Relaxed surfaces of AgCdInSe3 (C2221)

Miller indices refer to the conventional cell with roughly a = 17.9 Å, b = 6.1 Å, c = 6.1 Å. A slab's termination, or an adsorbate's site, needn't be the most stable one. Unless it was free, the lattice is the bulk crystal's, which may come from another functional.

A (110) slab (4 Ag, 4 Cd, 4 In and 12 Se atoms), relaxed in r2SCAN+rVV10 with the first 12 atoms held:
24
Lattice="6.0842 0 0 0 9.4481 0 0 0 27.0085" pbc="T T F"
Se 4.291 4.946 6.882
Ag 6.075 6.601 7.247
Se 1.742 8.188 7.957
Cd 5.726 3.49 8.5
Se 4.586 1.16 8.699
In 3.072 6.134 8.849
In 0.042 8.868 9.848
Se 1.695 4.155 9.914
Cd 3.112 2.004 10.697
Se 4.644 6.928 10.787
Se 1.46 0.314 11.83
Ag 0.061 4.996 11.816
Se 4.504 3.131 12.676
Ag 3.104 7.894 12.7
Se 1.61 5.953 13.72
Cd 0.063 1.435 13.81
Se 4.744 8.729 14.6
In 3.086 4.01 14.666
In 0.033 6.745 15.654
Se 1.542 2.27 15.809
Cd 2.684 9.39 16.006
Se 4.792 4.689 16.55
Ag 3.047 6.281 17.258
Se 1.256 7.928 17.625
